Relaxed structures from a DFT study of an O vacancy near the interface of amorphous HfO2 on amorphous SiO2

They can include metastable forms and reference structures, such as a clean host or a free molecule. Learned potentials proposed many of the starting structures, and made any amorphous part.

A periodic cell (Hf40O149Si35, charge +2), relaxed in r2SCAN:
224
Lattice="11 0 0 0 11 0 0 0 24.3671" pbc="T T T"
O 7.022 3.686 0.091
Hf 8.05 7.364 0.132
Si 7.99 2.377 0.189
Hf 3.337 10.759 0.225
O 1.205 3.285 0.566
O 0.849 8.712 0.633
Hf 4.354 7.592 0.899
O 7.036 1.259 0.964
O 9.305 2.812 1.092
Hf 10.611 4.62 1.146
O 6.261 8.028 1.249
O 1.665 0.27 1.311
O 9.035 8.699 1.435
Hf 10.844 10.405 1.395
O 8.733 5.807 1.451
Hf 7.26 10.072 1.481
O 4.019 0.899 1.863
O 3.463 9.282 1.884
O 9.027 0.129 2.01
Hf 2.277 2.13 2.026
O 0.641 5.899 2.32
O 4.181 3.375 2.527
O 3.438 6.696 2.474
Hf 5.671 1.949 2.698
O 0.163 1.429 2.93
O 7.376 3.026 2.984
O 0.2 9.153 3.045
O 5.822 10.791 2.954
Hf 9.224 1.882 3.093
Hf 7.908 4.979 3.137
O 9.815 4.142 3.249
Hf 1.611 7.641 3.179
O 7.541 9.17 3.336
O 1.543 3.499 3.394
Hf 9.325 8.32 3.442
Hf 3.733 10.465 3.495
Hf 4.011 5.088 3.649
O 5.978 5.521 3.581
O 2.566 1.03 3.888
Hf 0.382 5 4.345
O 8.331 6.673 4.294
O 8.16 0.607 4.385
O 10.921 7.123 4.451
O 2.782 8.739 4.451
O 2.2 5.973 4.62
O 5.396 1.681 4.661
Hf 1.101 1.974 4.899
Hf 6.649 10.147 4.86
O 9.97 2.32 5.175
O 3.91 3.872 5.342
O 4.65 10.231 5.283
O 7.601 4.432 5.429
O 6.121 8.211 5.424
O 9.24 9.107 5.389
O 0.284 0.163 5.644
O 4.505 6.274 5.557
Hf 6.575 6.255 5.601
O 1.288 3.839 5.844
O 10.17 5.297 6.05
Hf 9.202 0.361 6.083
Hf 4.106 8.343 6.071
Hf 4.44 2.189 6.325
Hf 9.854 7.323 6.25
O 2.401 1.584 6.535
Hf 9.027 3.62 6.533
Hf 2.781 5.155 6.547
O 7.231 10.694 6.746
O 8.028 6.797 7.044
O 8.362 1.84 7.167
O 0.465 8.163 7.151
Hf 0.957 10.214 7.22
O 2.849 9.639 7.3
O 3.158 6.995 7.45
O 5.925 2.861 7.62
O 9.974 10.518 7.815
O 4.625 0.753 7.894
O 5.109 8.675 7.913
O 10.917 3.013 7.955
O 3.413 3.615 7.952
O 1.247 5.48 7.989
O 5.804 5.733 8.123
Hf 6.776 0.983 8.285
Hf 1.701 2.395 8.304
O 8.805 4.256 8.478
Hf 1.626 7.407 8.743
O 1.301 0.497 8.8
Hf 7.766 6.021 8.919
Hf 4.125 10.125 8.905
Hf 10.79 4.671 9.21
O 9.791 6.529 9.199
Hf 5.109 3.97 9.259
Hf 4.89 7.266 9.357
O 6.18 10.374 9.518
O 8.409 1.123 9.652
O 3.135 8.396 9.662
O 0.418 8.967 9.655
Hf 10.155 10.72 9.798
O 3.81 5.695 9.945
O 6.912 7.533 9.869
O 5.878 2.13 10.141
O 1.396 3.499 10.182
O 6.879 4.559 10.18
O 1.034 6.22 10.454
Hf 8.045 2.91 10.572
O 9.061 9.262 10.689
O 9.876 3.726 10.869
Hf 10.406 7.633 10.918
O 3.942 3.549 11.005
Hf 7.061 9.342 10.998
O 10.816 0.909 11.141
O 3.918 10.73 11.114
O 5.071 8.428 11.201
Hf 2.557 5.049 11.463
Hf 4.397 1.717 11.632
Hf 0.321 2.621 11.853
O 8.939 6.649 11.895
Si 4.142 9.409 12.115
O 7.234 10.954 12.113
O 2.417 1.848 12.323
O 7.948 2.443 12.437
O 0.391 7.822 12.565
O 1.032 4.37 12.93
O 2.873 8.832 12.907
O 3.456 5.927 12.972
O 7.236 8.244 12.963
Si 7.113 1.221 13.102
O 5.546 1.718 13.143
Si 8.373 7.084 13.33
O 5.183 9.808 13.326
O 0.334 1.974 13.736
Si 1.848 1.455 13.841
O 1.896 10.89 14.044
Si 0.068 7.593 14.126
Si 6.111 8.723 14.114
O 9.63 4.189 14.219
O 7.691 5.903 14.179
O 5.297 7.364 14.334
O 9.464 7.833 14.271
Si 2.296 9.384 14.348
Si 0.228 4.556 14.409
Si 4.297 6.067 14.352
O 7.636 0.881 14.573
O 5.055 4.643 14.562
O 0.424 6.132 14.662
O 2.823 2.202 14.859
O 0.994 8.637 14.917
Si 8.399 4.778 15.13
O 7 9.41 15.271
O 3.423 9.328 15.5
O 7.212 3.812 15.693
O 3.457 6.317 15.727
O 0.691 3.854 15.78
Si 7.714 10.822 15.777
Si 5.597 3.929 15.931
O 4.951 2.47 16.243
O 9.244 10.809 16.319
Si 3.402 2.021 16.365
O 9.137 5.44 16.399
O 0.309 1.424 16.841
O 3.095 0.525 16.852
O 6.852 0.305 17.041
Si 3.378 9.955 17.001
Si 0.887 2.943 17.104
O 5.067 4.843 17.177
Si 4.198 6.225 17.183
O 2.494 2.938 17.344
O 5.316 7.373 17.418
Si 10.04 0.627 17.488
O 4.788 9.866 17.695
O 2.383 9.087 17.926
Si 8.931 5.71 17.975
O 7.615 6.555 18.189
Si 6.187 10.397 18.187
O 9.162 1.781 18.25
O 3.096 6.499 18.335
O 0.151 3.475 18.45
O 10.196 6.536 18.523
O 7.035 9.056 18.519
Si 6.448 7.543 18.568
O 10.441 10.579 18.657
O 8.699 4.323 18.761
Si 2.599 7.902 19.025
Si 9.686 3.094 19.061
O 5.989 0.279 19.502
O 1.211 7.639 19.741
Si 10.679 7.228 19.89
O 5.906 7.15 20.048
Si 9.903 10.188 20.139
O 3.644 8.399 20.179
O 9.853 8.579 20.253
O 8.431 10.776 20.439
Si 7.03 0.527 20.692
O 9.685 2.873 20.683
O 7.211 2.115 20.817
O 10.514 6.16 21.11
Si 4.724 7.576 21.07
O 10.908 10.856 21.227
Si 8.372 2.868 21.642
O 3.944 6.299 21.693
O 7.834 4.338 22.038
O 6.347 10.985 22.045
O 5.41 8.505 22.24
O 0.997 1.866 22.611
Si 0.432 0.33 22.663
O 5.207 4.234 22.66
Si 10.684 6.579 22.663
O 1.044 7.52 22.656
O 2.597 4.124 22.769
Si 3.883 5.156 22.855
Si 6.147 9.732 23.004
O 1.739 10.289 23.01
O 8.553 2.052 23.059
Si 6.689 4.633 23.157
O 9.439 7.447 23.153
Si 1.972 2.821 23.503
O 6.764 6.164 23.594
Si 1.609 8.677 23.588
O 10.801 5.339 23.713
O 7.517 9.338 23.792
O 10.457 0.037 23.894
O 3.211 8.621 23.865
O 3.092 1.825 24.146
O 3.932 5.924 24.276
O 5.29 10.263 24.304

A periodic cell (Hf40O149Si35), relaxed in r2SCAN:
224
Lattice="11 0 0 0 11 0 0 0 24.3671" pbc="T T T"
O 7.044 3.689 0.076
Si 8.008 2.376 0.187
Hf 8.056 7.362 0.176
Hf 3.347 10.782 0.206
O 1.23 3.277 0.564
O 0.862 8.749 0.648
O 7.036 1.262 0.922
Hf 4.358 7.622 0.882
O 9.324 2.794 1.083
Hf 10.603 4.604 1.154
O 6.271 8.031 1.242
O 1.679 0.3 1.274
O 9.044 8.703 1.448
Hf 10.854 10.455 1.443
O 8.725 5.805 1.475
Hf 7.273 10.089 1.497
O 4.024 0.919 1.848
O 3.509 9.319 1.839
O 9.009 0.147 2.017
Hf 2.275 2.132 2.066
O 0.642 5.88 2.283
O 3.443 6.726 2.435
O 4.167 3.399 2.502
Hf 5.678 1.973 2.668
O 0.153 1.36 2.915
O 5.872 10.825 2.931
O 7.391 3.035 2.965
O 0.205 9.172 3.048
Hf 9.243 1.89 3.13
O 9.816 4.121 3.24
Hf 7.904 5 3.201
Hf 1.626 7.646 3.184
O 7.551 9.16 3.344
O 1.502 3.461 3.396
Hf 9.346 8.326 3.464
Hf 3.761 10.475 3.48
Hf 4.026 5.123 3.642
O 5.988 5.542 3.603
O 2.57 1.031 3.902
Hf 0.387 4.994 4.326
O 8.382 6.675 4.332
O 8.204 0.613 4.417
O 10.943 7.121 4.43
O 2.807 8.761 4.381
O 5.404 1.718 4.608
O 2.2 5.993 4.558
Hf 6.71 10.121 4.896
Hf 1.151 1.986 5.004
O 10.005 2.329 5.202
O 4.722 10.196 5.2
O 3.901 3.915 5.289
O 7.594 4.428 5.427
O 9.292 9.115 5.399
O 4.476 6.311 5.538
O 6.191 8.186 5.476
O 0.333 0.185 5.739
Hf 6.536 6.238 5.731
O 1.278 3.894 5.811
O 10.168 5.274 6.024
Hf 9.235 0.384 6.135
Hf 4.133 8.38 6.091
Hf 9.861 7.289 6.238
Hf 4.497 2.242 6.294
Hf 9.011 3.629 6.539
Hf 2.769 5.183 6.547
O 2.494 1.701 6.562
O 7.348 10.638 6.771
O 8.077 6.798 7.058
O 2.821 9.634 7.112
O 8.346 1.854 7.181
O 0.448 8.117 7.17
Hf 0.939 10.134 7.292
O 4.817 0.606 7.55
O 3.179 7.008 7.475
O 5.921 2.892 7.603
O 3.437 3.731 7.9
O 5.052 8.815 7.877
O 10.026 10.648 7.923
O 1.236 5.514 7.974
O 5.85 5.798 7.985
O 0.141 2.904 8.123
Hf 6.713 0.976 8.283
Hf 2.021 2.27 8.52
O 8.84 4.231 8.466
O 1.818 0.278 8.754
Hf 1.621 7.396 8.789
Hf 7.778 6.047 8.946
Hf 3.833 10.4 8.884
Hf 10.867 4.583 9.204
O 9.797 6.474 9.227
Hf 4.851 7.385 9.235
Hf 5.075 3.968 9.264
O 3.1 8.504 9.593
O 0.346 8.956 9.636
O 8.395 1.1 9.688
O 6.021 10.491 9.651
O 6.884 7.604 9.781
O 3.794 5.769 9.906
Hf 9.935 10.72 9.889
O 6.026 2.229 10.068
O 6.872 4.644 10.158
O 1.471 3.585 10.296
Hf 7.996 2.945 10.542
O 1.058 6.266 10.482
O 8.943 9.151 10.678
O 0.003 0.922 10.921
O 9.886 3.697 10.866
Hf 10.374 7.612 10.898
Hf 6.922 9.337 11.022
O 4.066 3.678 11.138
O 5.008 8.315 11.204
O 3.748 10.614 11.181
Hf 4.214 1.687 11.365
Hf 2.618 5.081 11.452
Hf 0.324 2.616 11.833
O 8.959 6.566 11.925
Si 4.082 9.319 12.102
O 7.524 10.84 12.168
O 2.386 1.869 12.313
O 7.921 2.426 12.399
O 0.329 7.901 12.572
O 5.518 1.465 12.808
Si 7.093 1.152 12.992
O 1.008 4.336 12.959
O 3.433 5.938 13.039
O 7.209 8.15 12.958
O 2.889 8.704 12.992
O 5.227 9.736 13.233
Si 8.364 7.029 13.332
O 0.298 1.874 13.696
Si 1.834 1.418 13.805
O 1.948 10.851 14.001
Si 0.029 7.615 14.12
Si 6.116 8.683 14.093
O 7.674 5.863 14.206
O 9.615 4.159 14.261
O 9.421 7.807 14.296
Si 0.212 4.566 14.4
Si 4.282 6.064 14.395
O 5.291 7.354 14.421
Si 2.284 9.344 14.366
O 7.481 0.945 14.554
O 5.051 4.645 14.615
O 0.395 6.146 14.641
O 2.764 2.17 14.87
O 0.956 8.643 14.945
Si 8.386 4.754 15.16
O 6.983 9.425 15.239
O 3.398 9.31 15.539
Si 7.638 10.869 15.724
O 7.202 3.804 15.763
O 0.682 3.871 15.781
O 3.444 6.298 15.783
Si 5.584 3.92 15.971
O 4.914 2.465 16.252
O 9.173 10.874 16.28
Si 3.366 2.007 16.36
O 9.133 5.438 16.42
O 0.268 1.437 16.829
O 3.077 0.516 16.884
O 6.785 0.308 17.017
Si 3.352 9.946 17.027
Si 0.863 2.95 17.089
O 5.059 4.823 17.234
Si 4.201 6.212 17.222
O 2.465 2.925 17.349
O 5.327 7.358 17.437
Si 9.983 0.655 17.46
O 4.753 9.845 17.744
Si 8.943 5.729 17.989
O 2.356 9.084 17.963
O 9.118 1.812 18.235
O 7.647 6.6 18.216
Si 6.158 10.408 18.182
O 0.13 3.48 18.441
O 3.111 6.503 18.385
O 10.221 6.54 18.533
O 7.023 9.079 18.523
Si 6.454 7.56 18.581
O 10.39 10.605 18.63
O 8.691 4.352 18.79
Si 9.667 3.108 19.058
Si 2.603 7.906 19.061
O 5.978 0.307 19.489
O 1.22 7.634 19.787
Si 10.681 7.239 19.908
O 5.914 7.163 20.059
Si 9.891 10.211 20.128
O 3.652 8.416 20.205
O 9.86 8.601 20.237
O 8.414 10.783 20.427
Si 7.015 0.535 20.687
O 9.677 2.868 20.674
O 7.201 2.121 20.821
O 10.493 6.177 21.124
Si 4.732 7.579 21.087
O 10.884 10.885 21.221
Si 8.369 2.872 21.641
O 3.948 6.291 21.678
O 7.833 4.346 22.022
O 6.335 10.972 22.028
O 5.426 8.495 22.255
O 0.983 1.875 22.612
Si 0.415 0.337 22.673
O 5.216 4.241 22.659
Si 10.668 6.582 22.686
O 1.028 7.52 22.682
O 2.601 4.126 22.759
Si 3.886 5.157 22.854
O 8.566 2.057 23.047
Si 6.164 9.73 23.013
O 1.72 10.292 22.986
Si 6.699 4.644 23.157
O 9.427 7.454 23.168
Si 1.985 2.814 23.5
O 6.777 6.172 23.589
Si 1.599 8.694 23.598
O 10.777 5.322 23.707
O 3.206 8.633 23.835
O 7.533 9.345 23.791
O 10.45 0.041 23.908
O 3.129 1.812 24.068
O 3.936 5.94 24.259
O 5.297 10.265 24.292

A periodic cell (Hf40O149Si35, charge -1, net moment 1 μB), relaxed in r2SCAN:
224
Lattice="11 0 0 0 11 0 0 0 24.3671" pbc="T T T"
O 7.037 3.659 0.059
Si 8.016 2.356 0.18
Hf 8.022 7.351 0.151
Hf 3.272 10.742 0.279
O 0.782 8.64 0.473
O 1.191 3.292 0.573
O 7.069 1.22 0.917
Hf 4.313 7.586 0.948
O 9.325 2.796 1.061
Hf 10.58 4.645 1.158
O 6.234 8.014 1.233
O 1.54 0.261 1.298
Hf 10.798 10.245 1.256
O 8.693 5.8 1.423
O 9.042 8.698 1.412
Hf 7.309 10.093 1.513
O 3.963 0.862 1.883
O 3.42 9.278 1.888
O 9.122 0.152 1.994
Hf 2.26 2.144 2.092
O 0.618 5.913 2.289
O 4.266 3.329 2.434
O 3.413 6.689 2.502
Hf 5.695 1.917 2.69
O 7.411 2.977 2.95
O 5.839 10.776 2.908
O 0.273 1.766 2.986
O 0.221 9.098 2.97
Hf 9.288 1.922 3.116
O 9.809 4.148 3.207
Hf 7.867 4.961 3.159
Hf 1.633 7.596 3.297
O 7.581 9.174 3.325
O 1.914 3.721 3.374
Hf 9.36 8.292 3.476
Hf 3.688 10.476 3.536
Hf 3.899 4.97 3.629
O 5.928 5.454 3.566
O 2.548 1.054 3.933
O 8.3 6.659 4.249
Hf 0.445 4.95 4.329
O 8.199 0.593 4.352
O 10.89 7.11 4.477
O 2.741 8.808 4.495
O 5.4 1.68 4.631
O 2.212 6.037 4.672
Hf 6.678 10.149 4.858
Hf 1.089 2.101 4.984
O 9.912 2.299 5.219
O 4.686 10.222 5.234
O 3.983 3.925 5.356
O 7.593 4.421 5.38
O 6.172 8.223 5.422
O 9.289 9.066 5.377
O 0.29 0.224 5.643
Hf 6.535 6.258 5.587
O 4.504 6.35 5.588
O 1.392 3.91 5.894
Hf 9.207 0.387 6.096
O 10.184 5.259 6.06
Hf 4.15 8.398 6.148
Hf 4.479 2.203 6.34
Hf 9.879 7.278 6.288
Hf 9.001 3.647 6.526
O 2.477 1.628 6.631
Hf 2.814 5.201 6.604
O 7.305 10.669 6.715
O 8.032 6.746 7.017
O 8.368 1.85 7.196
O 0.493 8.118 7.16
Hf 0.909 10.166 7.168
O 2.829 9.708 7.319
O 3.207 7.054 7.514
O 4.87 0.594 7.591
O 5.941 2.891 7.602
O 9.917 10.42 7.78
O 5.119 8.778 7.9
O 3.45 3.697 7.957
O 1.27 5.553 8.024
O 0.08 2.986 8.087
O 5.805 5.758 8.116
Hf 6.777 0.989 8.267
Hf 1.922 2.253 8.485
O 8.824 4.238 8.47
O 1.131 0.395 8.755
Hf 1.672 7.449 8.808
Hf 7.771 6.017 8.924
Hf 3.996 10.366 8.967
Hf 10.854 4.628 9.199
O 9.789 6.517 9.194
Hf 5.116 3.99 9.257
Hf 4.895 7.374 9.304
O 6.078 10.458 9.623
O 8.453 1.084 9.667
O 3.176 8.51 9.677
O 0.421 8.944 9.667
O 6.938 7.591 9.803
Hf 10.175 10.759 9.757
O 3.785 5.801 9.946
O 6.007 2.201 10.061
O 6.906 4.611 10.191
O 1.427 3.59 10.301
O 1.056 6.286 10.496
Hf 8.02 2.899 10.554
O 9.062 9.26 10.639
O 9.863 3.74 10.884
Hf 10.386 7.638 10.887
Hf 7.056 9.351 10.975
O 10.85 0.938 11.131
O 4.025 3.664 11.069
O 3.821 10.616 11.215
O 5.108 8.355 11.268
Hf 4.189 1.694 11.364
Hf 2.597 5.09 11.44
Hf 0.295 2.659 11.865
O 8.94 6.62 11.902
Si 4.14 9.326 12.153
O 7.387 10.84 12.207
O 2.37 1.879 12.32
O 7.889 2.413 12.421
O 0.324 7.882 12.582
O 5.455 1.528 12.854
Si 7.021 1.173 13.024
O 1.028 4.377 12.984
O 3.462 5.936 13.023
O 7.223 8.194 12.973
O 2.886 8.719 12.976
Si 8.36 7.048 13.321
O 5.169 9.753 13.377
Si 1.834 1.439 13.818
O 0.32 1.954 13.763
O 1.927 10.867 14.005
Si 0.025 7.613 14.129
Si 6.127 8.692 14.123
O 7.678 5.852 14.165
O 9.637 4.164 14.269
O 9.418 7.797 14.309
Si 2.273 9.356 14.349
Si 0.234 4.576 14.423
Si 4.305 6.057 14.38
O 5.332 7.333 14.435
O 7.415 0.952 14.585
O 5.057 4.627 14.606
O 0.398 6.157 14.684
O 2.798 2.162 14.878
O 0.945 8.66 14.937
Si 8.388 4.759 15.134
O 7.011 9.412 15.277
O 3.373 9.304 15.535
O 7.214 3.8 15.744
Si 7.651 10.868 15.731
O 0.702 3.898 15.817
O 3.459 6.287 15.767
Si 5.598 3.905 15.958
O 9.21 10.908 16.216
O 4.945 2.445 16.26
Si 3.394 1.995 16.365
O 9.104 5.464 16.4
O 0.309 1.44 16.826
O 3.095 0.511 16.902
Si 3.364 9.936 17.019
O 6.861 0.28 17.075
Si 0.899 2.952 17.101
O 5.069 4.808 17.221
Si 4.203 6.193 17.209
Si 10.011 0.655 17.421
O 2.502 2.924 17.355
O 5.321 7.339 17.454
O 4.787 9.831 17.691
Si 8.934 5.716 17.974
O 2.382 9.076 17.972
O 9.158 1.802 18.222
Si 6.179 10.369 18.197
O 7.622 6.546 18.252
O 3.104 6.475 18.366
O 0.172 3.463 18.465
O 10.205 6.546 18.499
Si 6.438 7.518 18.611
O 7.017 9.031 18.566
O 10.385 10.566 18.565
O 8.722 4.328 18.762
Si 9.699 3.092 19.056
Si 2.602 7.877 19.05
O 5.97 0.256 19.51
O 1.209 7.597 19.747
Si 10.666 7.225 19.883
O 5.887 7.109 20.079
Si 9.91 10.206 20.078
O 3.638 8.377 20.208
O 9.867 8.599 20.215
O 8.44 10.785 20.405
Si 7.03 0.513 20.685
O 9.685 2.857 20.671
O 7.212 2.102 20.79
O 10.437 6.163 21.089
Si 4.716 7.556 21.109
O 10.952 10.896 21.115
Si 8.369 2.853 21.629
O 3.929 6.282 21.724
O 7.819 4.322 22.001
O 6.369 10.972 22.039
O 5.416 8.507 22.235
O 1.033 7.493 22.545
Si 0.44 0.31 22.597
O 0.989 1.854 22.606
O 5.203 4.218 22.657
Si 10.649 6.578 22.65
O 2.598 4.098 22.785
Si 3.877 5.132 22.89
O 1.743 10.262 22.93
O 8.561 2.038 23.032
Si 6.12 9.742 23.026
Si 6.692 4.617 23.145
O 9.415 7.459 23.149
Si 1.952 2.801 23.536
O 6.771 6.152 23.549
Si 1.616 8.642 23.486
O 10.782 5.338 23.682
O 7.485 9.35 23.815
O 10.414 10.959 23.762
O 3.192 8.576 23.85
O 3.067 1.791 24.147
O 3.94 5.901 24.302
O 5.212 10.289 24.258

A periodic cell (Hf40O149Si35, charge -1, net moment 1 μB), relaxed in r2SCAN:
224
Lattice="11 0 0 0 11 0 0 0 24.3671" pbc="T T T"
O 7.051 3.674 0.058
Si 8.017 2.364 0.185
Hf 8.092 7.354 0.203
Hf 3.371 10.781 0.2
O 1.272 3.251 0.548
O 0.904 8.728 0.692
O 7.053 1.248 0.917
Hf 4.378 7.613 0.881
O 9.339 2.771 1.07
Hf 10.615 4.583 1.145
O 1.692 0.31 1.247
O 6.292 8.019 1.233
O 8.75 5.75 1.423
O 9.062 8.702 1.45
Hf 7.29 10.073 1.503
Hf 10.866 10.466 1.458
O 4.031 0.926 1.838
O 3.553 9.324 1.821
O 9.022 0.137 2.043
Hf 2.285 2.129 2.078
O 0.676 5.848 2.242
O 3.452 6.719 2.418
O 4.172 3.395 2.502
Hf 5.69 1.973 2.673
O 0.158 1.367 2.896
O 7.396 3.054 2.935
O 5.877 10.832 2.929
Hf 9.242 1.904 3.133
Hf 1.608 7.631 3.145
O 0.239 9.237 3.082
O 9.825 4.117 3.229
Hf 7.926 5.024 3.189
O 7.535 9.152 3.337
O 1.516 3.455 3.397
Hf 9.387 8.428 3.541
Hf 3.764 10.465 3.476
Hf 4.037 5.127 3.639
O 5.996 5.555 3.555
O 2.569 1.02 3.898
Hf 0.401 5.005 4.315
O 8.176 0.655 4.413
O 8.357 6.687 4.363
O 10.977 7.105 4.368
O 2.823 8.748 4.351
O 5.409 1.728 4.61
O 2.229 5.981 4.552
Hf 6.718 10.132 4.892
Hf 1.147 1.993 4.996
O 10.001 2.329 5.197
O 4.723 10.202 5.197
O 3.908 3.914 5.287
O 7.576 4.412 5.397
O 4.503 6.307 5.533
O 6.19 8.203 5.476
O 9.207 9.243 5.466
O 0.325 0.185 5.704
Hf 6.566 6.255 5.685
O 1.284 3.89 5.813
O 10.157 5.246 5.994
Hf 9.224 0.388 6.131
Hf 9.815 7.299 6.138
Hf 4.136 8.377 6.075
Hf 4.497 2.246 6.293
Hf 8.992 3.637 6.522
Hf 2.764 5.181 6.535
O 2.491 1.696 6.552
O 7.31 10.668 6.782
O 8.052 6.75 7.065
O 0.426 8.136 7.127
O 2.82 9.637 7.097
O 8.337 1.862 7.192
Hf 0.931 10.132 7.246
O 3.158 7.012 7.452
O 4.796 0.618 7.563
O 5.916 2.898 7.609
O 3.432 3.726 7.901
O 5.042 8.809 7.875
O 10.047 10.688 7.92
O 1.222 5.513 7.978
O 5.806 5.78 8.047
O 0.144 2.891 8.142
Hf 6.707 0.979 8.28
Hf 2.022 2.259 8.509
O 8.838 4.225 8.46
O 1.807 0.266 8.739
Hf 1.591 7.405 8.75
Hf 7.768 6.033 8.947
Hf 3.813 10.394 8.876
Hf 10.856 4.581 9.203
Hf 4.841 7.383 9.234
Hf 5.072 3.985 9.262
O 9.764 6.441 9.313
O 3.079 8.497 9.582
O 0.322 8.948 9.636
O 8.384 1.079 9.699
O 6.011 10.486 9.652
O 6.874 7.599 9.789
O 3.783 5.77 9.915
Hf 9.949 10.709 9.88
O 6.009 2.227 10.078
O 6.878 4.628 10.176
O 1.464 3.593 10.307
Hf 7.991 2.928 10.542
O 1.06 6.284 10.483
O 8.939 9.154 10.684
O 10.998 0.91 10.936
O 9.877 3.681 10.87
Hf 10.372 7.609 10.915
Hf 6.918 9.336 11.006
O 4.052 3.679 11.139
O 5 8.321 11.217
O 3.734 10.616 11.188
Hf 4.211 1.691 11.351
Hf 2.605 5.09 11.438
Hf 0.323 2.614 11.825
O 8.971 6.576 11.984
Si 4.072 9.325 12.109
O 7.491 10.827 12.188
O 2.383 1.865 12.318
O 7.907 2.416 12.404
O 0.323 7.921 12.596
O 5.498 1.468 12.82
Si 7.071 1.149 12.997
O 0.987 4.34 12.961
O 3.417 5.938 13.045
O 7.199 8.161 12.977
O 2.878 8.707 13
O 5.196 9.743 13.261
Si 8.361 7.056 13.371
O 0.293 1.88 13.699
Si 1.826 1.418 13.803
O 1.927 10.852 14.021
Si 0.018 7.626 14.139
Si 6.097 8.691 14.101
O 9.595 4.156 14.268
O 7.672 5.894 14.255
O 9.415 7.843 14.336
Si 0.193 4.567 14.393
Si 4.268 6.068 14.394
O 5.277 7.357 14.428
Si 2.278 9.345 14.374
O 7.465 0.949 14.562
O 5.043 4.651 14.621
O 0.364 6.147 14.649
O 2.757 2.166 14.874
O 0.963 8.634 14.972
Si 8.38 4.758 15.175
O 6.962 9.429 15.255
O 3.396 9.319 15.547
Si 7.625 10.872 15.728
O 7.192 3.81 15.776
O 0.673 3.874 15.775
O 3.433 6.298 15.786
Si 5.575 3.926 15.975
O 4.905 2.471 16.26
O 9.162 10.876 16.285
Si 3.357 2.012 16.361
O 9.145 5.414 16.44
O 0.26 1.44 16.827
O 3.075 0.524 16.898
O 6.78 0.315 17.028
Si 3.349 9.953 17.033
Si 0.852 2.955 17.081
O 5.05 4.828 17.24
Si 4.194 6.219 17.221
O 2.454 2.932 17.348
O 5.323 7.362 17.432
Si 9.976 0.658 17.46
O 4.749 9.85 17.753
Si 8.945 5.727 18.001
O 2.354 9.092 17.971
O 9.113 1.819 18.233
O 7.648 6.604 18.2
Si 6.156 10.411 18.19
O 0.121 3.487 18.434
O 3.107 6.511 18.386
O 10.223 6.542 18.541
O 7.02 9.079 18.523
Si 6.452 7.56 18.575
O 10.394 10.612 18.63
O 8.687 4.358 18.813
Si 9.664 3.109 19.062
Si 2.605 7.914 19.068
O 5.979 0.306 19.499
O 1.223 7.645 19.792
Si 10.685 7.241 19.916
O 5.914 7.152 20.048
Si 9.898 10.213 20.129
O 3.662 8.419 20.204
O 9.857 8.602 20.232
O 8.421 10.788 20.416
Si 7.024 0.538 20.691
O 9.688 2.858 20.674
O 7.212 2.125 20.815
O 10.509 6.176 21.125
Si 4.74 7.576 21.087
O 10.894 10.874 21.223
Si 8.381 2.869 21.644
O 3.952 6.289 21.668
O 7.855 4.347 22.018
O 6.356 10.97 22.032
O 5.447 8.496 22.238
O 0.993 1.855 22.608
O 5.241 4.25 22.635
Si 0.423 0.319 22.682
O 2.625 4.108 22.74
Si 10.686 6.562 22.695
O 1.041 7.508 22.703
Si 3.902 5.149 22.845
O 8.575 2.045 23.04
Si 6.19 9.721 23.014
O 1.72 10.267 22.995
Si 6.72 4.65 23.155
O 9.448 7.435 23.175
Si 2.017 2.789 23.484
O 6.798 6.176 23.587
Si 1.617 8.677 23.625
O 10.805 5.286 23.683
O 3.227 8.619 23.828
O 7.558 9.334 23.782
O 10.451 0.02 23.907
O 3.178 1.779 23.994
O 3.951 5.93 24.246
O 5.318 10.255 24.284
